Relaxed crystal structures

BaNi2As2 (I4/mmm), relaxed in PBEsol:
{"group": "I4/mmm", "cell": {"a": 4.052, "c": 11.738}, "sites": [["Ba", "2a", 0, 0, 0], ["Ni", "4d", 0, 0.5, 0.25], ["As", "4e", 0, 0, 0.3477]]}

Y9Ni2As5Se4 (R-3m), relaxed in r2SCAN:
{"group": "R-3m", "cell": {"a": 4.063, "c": 94.103}, "sites": [["Y", "3a", 0, 0, 0], ["Y", "6c", 0, 0, 0.0401], ["Y", "6c", 0, 0, 0.2557], ["Y", "6c", 0, 0, 0.4451], ["Y", "6c", 0, 0, 0.1497], ["Ni", "6c", 0, 0, 0.3542], ["As", "6c", 0, 0, 0.3127], ["As", "6c", 0, 0, 0.0949], ["As", "3b", 0, 0, 0.5], ["Se", "6c", 0, 0, 0.3924], ["Se", "6c", 0, 0, 0.2026]]}

KNi2As2 (P-3m1), relaxed in r2SCAN:
{"group": "P-3m1", "cell": {"a": 3.883, "c": 7.738}, "sites": [["K", "1a", 0, 0, 0], ["Ni", "2d", "1/3", "2/3", 0.6062], ["As", "2d", "1/3", "2/3", 0.3138]]}

KSnAs (P63mc), relaxed in r2SCAN:
{"group": "P6_3mc", "cell": {"a": 4.103, "c": 13.164}, "sites": [["Sn", "2b", "1/3", "2/3", 0], ["As", "2a", 0, 0, 0.1019], ["K", "2b", "1/3", "2/3", 0.284]]}

K6Ni2Sn5As7 (P3m1), relaxed in r2SCAN:
{"group": "P3m1", "cell": {"a": 4.043, "c": 40.598}, "sites": [["K", "1a", 0, 0, 0], ["As", "1b", "1/3", "2/3", 0.0603], ["Ni", "1c", "2/3", "1/3", 0.0735], ["Ni", "1b", "1/3", "2/3", 0.1157], ["As", "1c", "2/3", "1/3", 0.1289], ["K", "1a", 0, 0, 0.1871], ["Sn", "1b", "1/3", "2/3", 0.2566], ["As", "1a", 0, 0, 0.29], ["K", "1b", "1/3", "2/3", 0.3494], ["Sn", "1c", "2/3", "1/3", 0.4199], ["As", "1a", 0, 0, 0.4533], ["K", "1c", "2/3", "1/3", 0.5128], ["Sn", "1b", "1/3", "2/3", 0.5833], ["As", "1a", 0, 0, 0.6167], ["K", "1b", "1/3", "2/3", 0.6763], ["Sn", "1c", "2/3", "1/3", 0.7468], ["As", "1a", 0, 0, 0.7802], ["K", "1c", "2/3", "1/3", 0.8397], ["Sn", "1b", "1/3", "2/3", 0.9092], ["As", "1c", "2/3", "1/3", 0.9422]]}

K2NiSn3As4 (P-3m1), relaxed in r2SCAN:
{"group": "P-3m1", "cell": {"a": 4.029, "c": 37.523}, "sites": [["Ni", "2d", "1/3", "2/3", 0.0226], ["As", "2d", "2/3", "1/3", 0.0372], ["K", "2c", 0, 0, 0.1024], ["As", "2d", "1/3", "2/3", 0.1655], ["Sn", "2d", "2/3", "1/3", 0.2013], ["Sn", "2c", 0, 0, 0.2674], ["As", "2d", "1/3", "2/3", 0.303], ["K", "2d", "2/3", "1/3", 0.3671], ["As", "2c", 0, 0, 0.4313], ["Sn", "2d", "1/3", "2/3", 0.4669]]}

KNi2SnAs (P3m1), relaxed in r2SCAN:
{"group": "P3m1", "cell": {"a": 3.967, "c": 8.225}, "sites": [["K", "1a", 0, 0, 0], ["Sn", "1b", "1/3", "2/3", 0.3339], ["Ni", "1c", "2/3", "1/3", 0.4448], ["Ni", "1b", "1/3", "2/3", 0.6442], ["As", "1c", "2/3", "1/3", 0.7144]]}

K5Ni2Sn7As6 (P3m1), relaxed in r2SCAN:
{"group": "P3m1", "cell": {"a": 4.144, "c": 37.562}, "sites": [["Sn", "1b", "1/3", "2/3", 0], ["Ni", "1a", 0, 0, 0.0337], ["Sn", "1c", "2/3", "1/3", 0.0608], ["As", "1a", 0, 0, 0.098], ["K", "1b", "1/3", "2/3", 0.1582], ["Sn", "1c", "2/3", "1/3", 0.2323], ["As", "1b", "1/3", "2/3", 0.2671], ["K", "1a", 0, 0, 0.3282], ["Sn", "1c", "2/3", "1/3", 0.4024], ["As", "1a", 0, 0, 0.4373], ["K", "1b", "1/3", "2/3", 0.4983], ["Sn", "1c", "2/3", "1/3", 0.5726], ["As", "1b", "1/3", "2/3", 0.6075], ["K", "1a", 0, 0, 0.6685], ["Sn", "1c", "2/3", "1/3", 0.7427], ["As", "1a", 0, 0, 0.7776], ["K", "1b", "1/3", "2/3", 0.8391], ["As", "1a", 0, 0, 0.9023], ["Sn", "1c", "2/3", "1/3", 0.939], ["Ni", "1a", 0, 0, 0.9666]]}

KSn2As2 (P63/mmc), relaxed in r2SCAN:
{"group": "P6_3/mmc", "cell": {"a": 4.126, "c": 21.248}, "sites": [["K", "2a", 0, 0, 0], ["As", "4f", "1/3", "2/3", 0.112], ["Sn", "4f", "2/3", "1/3", 0.1729]]}

KNi2Sn5As3 (R3m), relaxed in r2SCAN:
{"group": "R3m", "cell": {"a": 4.193, "c": 51.761}, "sites": [["Sn", "3a", 0, 0, 0.6667], ["Ni", "3a", 0, 0, 0.0247], ["Ni", "3a", 0, 0, 0.9761], ["Sn", "3a", 0, 0, 0.373], ["Sn", "3a", 0, 0, 0.2893], ["As", "3a", 0, 0, 0.0728], ["As", "3a", 0, 0, 0.9296], ["Sn", "3a", 0, 0, 0.7678], ["As", "3a", 0, 0, 0.4735], ["Sn", "3a", 0, 0, 0.1658], ["K", "3a", 0, 0, 0.552]]}

K5Ni2Sn5As6 (P3m1), relaxed in r2SCAN:
{"group": "P3m1", "cell": {"a": 4.021, "c": 35.089}, "sites": [["Sn", "1b", "1/3", "2/3", 0], ["Ni", "1a", 0, 0, 0.0393], ["As", "1c", "2/3", "1/3", 0.06], ["K", "1b", "1/3", "2/3", 0.1264], ["Sn", "1a", 0, 0, 0.2075], ["As", "1b", "1/3", "2/3", 0.246], ["K", "1c", "2/3", "1/3", 0.3124], ["Sn", "1a", 0, 0, 0.3934], ["As", "1c", "2/3", "1/3", 0.4319], ["K", "1b", "1/3", "2/3", 0.4985], ["Sn", "1a", 0, 0, 0.5794], ["As", "1b", "1/3", "2/3", 0.6179], ["K", "1c", "2/3", "1/3", 0.6845], ["Sn", "1a", 0, 0, 0.7653], ["As", "1c", "2/3", "1/3", 0.8036], ["K", "1b", "1/3", "2/3", 0.8709], ["As", "1c", "2/3", "1/3", 0.9402], ["Ni", "1a", 0, 0, 0.9599]]}

K5Ni2Sn6As6 (P3m1), relaxed in r2SCAN:
{"group": "P3m1", "cell": {"a": 4.09, "c": 36.248}, "sites": [["Sn", "1b", "1/3", "2/3", 0], ["Ni", "1a", 0, 0, 0.039], ["Sn", "1c", "2/3", "1/3", 0.0671], ["As", "1a", 0, 0, 0.1054], ["K", "1b", "1/3", "2/3", 0.1686], ["Sn", "1c", "2/3", "1/3", 0.2456], ["As", "1b", "1/3", "2/3", 0.2822], ["K", "1a", 0, 0, 0.3465], ["Sn", "1c", "2/3", "1/3", 0.4235], ["As", "1a", 0, 0, 0.4601], ["K", "1b", "1/3", "2/3", 0.5244], ["Sn", "1c", "2/3", "1/3", 0.6014], ["As", "1b", "1/3", "2/3", 0.638], ["K", "1a", 0, 0, 0.7023], ["Sn", "1c", "2/3", "1/3", 0.7791], ["As", "1a", 0, 0, 0.8155], ["K", "1b", "1/3", "2/3", 0.8806], ["As", "1c", "2/3", "1/3", 0.946], ["Ni", "1a", 0, 0, 0.9673]]}

Na5Ni2Sn5As6 (P3m1), relaxed in r2SCAN:
{"group": "P3m1", "cell": {"a": 3.949, "c": 32.022}, "sites": [["Sn", "1b", "1/3", "2/3", 0], ["Ni", "1a", 0, 0, 0.0431], ["As", "1c", "2/3", "1/3", 0.0676], ["Na", "1b", "1/3", "2/3", 0.1283], ["Sn", "1a", 0, 0, 0.2075], ["As", "1b", "1/3", "2/3", 0.2509], ["Na", "1c", "2/3", "1/3", 0.3128], ["Sn", "1a", 0, 0, 0.3921], ["As", "1c", "2/3", "1/3", 0.4355], ["Na", "1b", "1/3", "2/3", 0.4978], ["Sn", "1a", 0, 0, 0.577], ["As", "1b", "1/3", "2/3", 0.6204], ["Na", "1c", "2/3", "1/3", 0.6828], ["Sn", "1a", 0, 0, 0.7614], ["As", "1c", "2/3", "1/3", 0.8047], ["Na", "1b", "1/3", "2/3", 0.869], ["As", "1c", "2/3", "1/3", 0.9329], ["Ni", "1a", 0, 0, 0.9551]]}

Na5Ni2Sn5As6 (P3m1), relaxed in PBEsol:
{"group": "P3m1", "cell": {"a": 3.923, "c": 31.938}, "sites": [["Sn", "1b", "1/3", "2/3", 0], ["Ni", "1a", 0, 0, 0.0431], ["As", "1c", "2/3", "1/3", 0.0673], ["Na", "1b", "1/3", "2/3", 0.1283], ["Sn", "1a", 0, 0, 0.2067], ["As", "1b", "1/3", "2/3", 0.2506], ["Na", "1c", "2/3", "1/3", 0.3128], ["Sn", "1a", 0, 0, 0.3917], ["As", "1c", "2/3", "1/3", 0.4356], ["Na", "1b", "1/3", "2/3", 0.4983], ["Sn", "1a", 0, 0, 0.5771], ["As", "1b", "1/3", "2/3", 0.621], ["Na", "1c", "2/3", "1/3", 0.6838], ["Sn", "1a", 0, 0, 0.7619], ["As", "1c", "2/3", "1/3", 0.8057], ["Na", "1b", "1/3", "2/3", 0.87], ["As", "1c", "2/3", "1/3", 0.9331], ["Ni", "1a", 0, 0, 0.9553]]}
